Relaxed surfaces of GaHf3N2 (P63/mmc)

Miller indices refer to the conventional cell with roughly a = 3.2 Å, c = 19.3 Å. A slab's termination, or an adsorbate's site, needn't be the most stable one. Unless it was free, the lattice is the bulk crystal's, which may come from another functional.

A (0001) slab with O added as an adsorbate (Ga8Hf24N16O), relaxed in r2SCAN with the first 24 atoms held:
49
Lattice="6.3627 0 0 -3.1814 5.5103 0 0 0 32.0862" pbc="T T F"
Ga 0 0 6.248
Ga 3.181 0 6.248
Ga -1.591 2.755 6.248
Ga 1.591 2.755 6.248
Hf 1.591 0.918 8.418
Hf 4.772 0.918 8.418
Hf 0 3.674 8.418
Hf 3.181 3.674 8.418
N 0 1.837 9.785
N 3.181 1.837 9.785
N -1.591 4.592 9.785
N 1.591 4.592 9.785
Hf 0 0 11.07
Hf 3.181 0 11.07
Hf -1.591 2.755 11.07
Hf 1.591 2.755 11.07
N 1.591 0.918 12.355
N 4.772 0.918 12.355
N 0 3.674 12.355
N 3.181 3.674 12.355
Hf 0 1.837 13.696
Hf 3.181 1.837 13.696
Hf -1.591 4.592 13.696
Hf 1.591 4.592 13.696
Ga 0 0 15.891
Ga 3.181 0.008 15.892
Ga 1.598 2.751 15.892
Ga 4.765 2.751 15.892
Hf 0 1.843 18.089
Hf 3.181 1.837 18.096
Hf -1.585 4.589 18.089
Hf 1.585 4.589 18.089
N 1.58 0.912 19.405
N 4.783 0.912 19.405
N 0 3.674 19.42
N 3.181 3.686 19.405
Hf 0 0 20.73
Hf 3.181 0.014 20.668
Hf 1.603 2.748 20.668
Hf 4.76 2.748 20.668
N 0 1.82 21.983
N 3.181 1.837 22.006
N -1.605 4.6 21.983
N 1.605 4.6 21.983
Hf 0 3.674 23.219
Hf 1.619 0.935 23.413
Hf 4.744 0.935 23.413
Hf 3.181 3.641 23.413
O 0 0 24.348

A (0001) slab with O added as an adsorbate (Ga8Hf24N16O), relaxed in r2SCAN with the first 24 atoms held:
49
Lattice="6.3627 0 0 -3.1814 5.5103 0 0 0 32.0862" pbc="T T F"
Ga 0 0 6.248
Ga 3.181 0 6.248
Ga -1.591 2.755 6.248
Ga 1.591 2.755 6.248
Hf 1.591 0.918 8.418
Hf 4.772 0.918 8.418
Hf 0 3.674 8.418
Hf 3.181 3.674 8.418
N 0 1.837 9.785
N 3.181 1.837 9.785
N -1.591 4.592 9.785
N 1.591 4.592 9.785
Hf 0 0 11.07
Hf 3.181 0 11.07
Hf -1.591 2.755 11.07
Hf 1.591 2.755 11.07
N 1.591 0.918 12.355
N 4.772 0.918 12.355
N 0 3.674 12.355
N 3.181 3.674 12.355
Hf 0 1.837 13.696
Hf 3.181 1.837 13.696
Hf -1.591 4.592 13.696
Hf 1.591 4.592 13.696
Ga 0 0.001 15.893
Ga 3.181 0 15.889
Ga -1.589 2.754 15.893
Ga 1.589 2.754 15.893
Hf 0 1.837 18.088
Hf 3.181 1.837 18.085
Hf -1.591 4.592 18.085
Hf 1.591 4.592 18.085
N 1.6 0.913 19.417
N 4.763 0.913 19.417
N 0 3.684 19.417
N 3.181 3.674 19.408
Hf 0 0.003 20.683
Hf 3.181 0 20.748
Hf -1.588 2.754 20.683
Hf 1.588 2.754 20.683
N 0 1.837 21.929
N 3.181 1.837 21.97
N -1.591 4.592 21.97
N 1.591 4.592 21.97
Hf 3.181 3.674 23.229
Hf 1.536 0.95 23.438
Hf 4.826 0.95 23.438
Hf 0 3.611 23.438
O 0 1.837 24.514
